Relaxed structures: Hf2Ru6C

Films of Hf2Ru6C with (111) faces were cut to different thicknesses. Each has the bulk's composition, and bare surfaces. Indices refer to the conventional cell of the ordered crystal (Fm-3m). The in-plane lattice was held at the bulk's, and all atoms relaxed.

The (111) surface of Hf2Ru6C (Fm-3m), 4.6 Å film, relaxed in r2SCAN:
9
Lattice="5.6324 0 0 -2.8162 4.8778 0 0 0 15.3498" pbc="T T F"
Hf 0 0 6.595
Ru 2.816 0.071 6.586
Ru 1.47 2.403 6.586
Ru 4.163 2.403 6.586
C 0 3.252 7.675
Ru 0 1.555 8.764
Hf 2.816 1.626 8.755
Ru -1.47 4.1 8.764
Ru 1.47 4.1 8.764

The (111) surface of Hf2Ru6C (Fm-3m), 4.6 Å film, relaxed in PBEsol:
9
Lattice="5.6024 0 0 -2.8012 4.8518 0 0 0 15.3498" pbc="T T F"
Hf 0 0 6.543
Ru 2.801 0.087 6.604
Ru 1.476 2.382 6.604
Ru 4.126 2.382 6.604
C 0 3.235 7.675
Ru 0 1.53 8.746
Ru -1.476 4.087 8.746
Ru 1.476 4.087 8.746
Hf 2.801 1.617 8.807

The (111) surface of Hf2Ru6C (Fm-3m), 9.1 Å film, relaxed in r2SCAN:
18
Lattice="5.6324 0 0 -2.8162 4.8778 0 0 0 19.9242" pbc="T T F"
Hf 0 0 6.605
Ru 2.816 0.065 6.564
Ru 1.464 2.406 6.564
Ru 4.168 2.406 6.564
C 0 3.252 7.638
Ru 0 1.577 8.825
Hf 2.816 1.626 8.828
Ru -1.451 4.089 8.825
Ru 1.451 4.089 8.825
Ru 1.366 0.788 11.1
Ru 4.267 0.788 11.1
Hf 0 3.252 11.096
Ru 2.816 3.301 11.1
C 2.816 1.626 12.286
Hf 0 0 13.319
Ru -1.352 2.471 13.36
Ru 1.352 2.471 13.36
Ru 0 4.813 13.36

The (111) surface of Hf2Ru6C (Fm-3m), 9.1 Å film, relaxed in PBEsol:
18
Lattice="5.6024 0 0 -2.8012 4.8518 0 0 0 19.9242" pbc="T T F"
Hf 0 0 6.594
Ru 2.801 0.072 6.588
Ru 1.463 2.39 6.588
Ru 4.14 2.39 6.588
C 0 3.235 7.654
Ru 0 1.564 8.831
Hf 2.801 1.617 8.848
Ru -1.447 4.07 8.831
Ru 1.447 4.07 8.831
Ru 1.354 0.782 11.093
Ru 4.248 0.782 11.093
Hf 0 3.235 11.076
Ru 2.801 3.288 11.093
C 2.801 1.617 12.27
Hf 0 0 13.33
Ru -1.338 2.462 13.336
Ru 1.338 2.462 13.336
Ru 0 4.78 13.336

The (111) surface of Hf2Ru6C (Fm-3m), 13.7 Å film, relaxed in r2SCAN:
27
Lattice="5.6324 0 0 -2.8162 4.8778 0 0 0 24.4986" pbc="T T F"
Ru 2.816 0.061 6.545
Ru 1.461 2.408 6.545
Ru 4.171 2.408 6.545
Hf 0 0 6.6
C 0 3.252 7.62
Ru 0 1.585 8.815
Hf 2.816 1.626 8.822
Ru -1.444 4.085 8.815
Ru 1.444 4.085 8.815
Ru 1.369 0.791 11.069
Ru 4.263 0.791 11.069
Hf 0 3.252 11.114
Ru 2.816 3.297 11.069
C 2.816 1.626 12.249
Hf 0 0 13.384
Ru -1.369 2.461 13.429
Ru 1.369 2.461 13.429
Ru 0 4.833 13.429
Hf 2.816 1.626 15.676
Ru 0 1.667 15.683
Ru -1.372 4.044 15.683
Ru 1.372 4.044 15.683
C 0 0 16.878
Hf 0 3.252 17.898
Ru 1.461 0.844 17.954
Ru 4.171 0.844 17.954
Ru 2.816 3.191 17.954

The (111) surface of Hf2Ru6C (Fm-3m), 13.7 Å film, relaxed in PBEsol:
27
Lattice="5.6024 0 0 -2.8012 4.8518 0 0 0 24.4986" pbc="T T F"
Hf 0 0 6.602
Ru 2.801 0.067 6.581
Ru 1.459 2.392 6.581
Ru 4.144 2.392 6.581
C 0 3.235 7.65
Ru 0 1.572 8.833
Ru -1.44 4.066 8.833
Ru 1.44 4.066 8.833
Hf 2.801 1.617 8.852
Ru 1.36 0.785 11.075
Ru 4.242 0.785 11.075
Hf 0 3.235 11.113
Ru 2.801 3.281 11.075
C 2.801 1.617 12.249
Hf 0 0 13.385
Ru -1.36 2.449 13.423
Ru 1.36 2.449 13.423
Ru 0 4.805 13.423
Hf 2.801 1.617 15.647
Ru 0 1.663 15.666
Ru -1.361 4.02 15.666
Ru 1.361 4.02 15.666
C 0 0 16.848
Ru 1.459 0.842 17.918
Ru 4.144 0.842 17.918
Hf 0 3.235 17.896
Ru 2.801 3.167 17.918

The (111) surface of Hf2Ru6C (Fm-3m), 18.3 Å film, relaxed in r2SCAN:
36
Lattice="5.6324 0 0 -2.8162 4.8778 0 0 0 29.0729" pbc="T T F"
Ru 2.816 0.061 6.53
Ru 1.461 2.408 6.53
Ru 4.171 2.408 6.53
Hf 0 0 6.588
C 0 3.252 7.607
Ru 0 1.584 8.8
Hf 2.816 1.626 8.816
Ru -1.444 4.086 8.8
Ru 1.444 4.086 8.8
Ru 1.369 0.79 11.057
Ru 4.264 0.79 11.057
Hf 0 3.252 11.098
Ru 2.816 3.297 11.057
C 2.816 1.626 12.235
Hf 0 0 13.381
Ru -1.369 2.461 13.419
Ru 1.369 2.461 13.419
Ru 0 4.833 13.419
Hf 2.816 1.626 15.692
Ru 0 1.671 15.654
Ru -1.369 4.042 15.654
Ru 1.369 4.042 15.654
C 0 0 16.838
Ru 1.448 0.836 18.015
Ru 4.185 0.836 18.015
Ru 2.816 3.206 18.015
Hf 0 3.252 17.974
Hf 0 0 20.257
Ru 2.816 0.042 20.272
Ru 1.444 2.418 20.272
Ru 4.188 2.418 20.272
C 0 3.252 21.466
Ru 0 1.565 22.543
Hf 2.816 1.626 22.484
Ru -1.461 4.095 22.543
Ru 1.461 4.095 22.543

The (111) surface of Hf2Ru6C (Fm-3m), 18.3 Å film, relaxed in PBEsol:
36
Lattice="5.6024 0 0 -2.8012 4.8518 0 0 0 29.0729" pbc="T T F"
Hf 0 0 6.601
Ru 2.801 0.067 6.579
Ru 1.459 2.392 6.579
Ru 4.144 2.392 6.579
C 0 3.235 7.651
Ru 0 1.571 8.83
Ru -1.441 4.066 8.83
Ru 1.441 4.066 8.83
Hf 2.801 1.617 8.859
Ru 1.36 0.785 11.075
Ru 4.243 0.785 11.075
Hf 0 3.235 11.111
Ru 2.801 3.282 11.075
C 2.801 1.617 12.249
Hf 0 0 13.39
Ru -1.361 2.449 13.425
Ru 1.361 2.449 13.425
Ru 0 4.806 13.425
Ru 0 1.663 15.648
Ru -1.361 4.02 15.648
Ru 1.361 4.02 15.648
Hf 2.801 1.617 15.683
C 0 0 16.824
Ru 1.441 0.832 17.998
Ru 4.161 0.832 17.998
Hf 0 3.235 17.962
Ru 2.801 3.187 17.998
Hf 0 0 20.214
Ru 2.801 0.046 20.243
Ru 1.441 2.403 20.243
Ru 4.162 2.403 20.243
C 0 3.235 21.422
Ru 0 1.55 22.494
Hf 2.801 1.617 22.472
Ru -1.459 4.077 22.494
Ru 1.459 4.077 22.494

The (111) surface of Hf2Ru6C (Fm-3m), 18.3 Å film, relaxed in r2SCAN+SOC:
36
Lattice="5.6317 0 0 -2.8159 4.8772 0 0 0 29.0729" pbc="T T F"
Ru 2.816 0.062 6.531
Ru 1.461 2.408 6.531
Ru 4.17 2.408 6.531
Hf 0 0 6.588
C 0 3.251 7.608
Ru 0 1.585 8.802
Hf 2.816 1.626 8.816
Ru -1.443 4.085 8.802
Ru 1.443 4.085 8.802
Ru 1.369 0.79 11.058
Ru 4.263 0.79 11.058
Hf 0 3.251 11.099
Ru 2.816 3.297 11.058
C 2.816 1.626 12.235
Hf 0 0 13.381
Ru -1.369 2.461 13.42
Ru 1.369 2.461 13.42
Ru 0 4.833 13.42
Hf 2.816 1.626 15.692
Ru 0 1.67 15.653
Ru -1.369 4.042 15.653
Ru 1.369 4.042 15.653
C 0 0 16.838
Ru 1.447 0.836 18.015
Ru 4.184 0.836 18.015
Ru 2.816 3.206 18.015
Hf 0 3.251 17.974
Hf 0 0 20.257
Ru 2.816 0.041 20.271
Ru 1.443 2.418 20.271
Ru 4.188 2.418 20.271
C 0 3.251 21.465
Ru 0 1.564 22.542
Hf 2.816 1.626 22.485
Ru -1.461 4.095 22.542
Ru 1.461 4.095 22.542
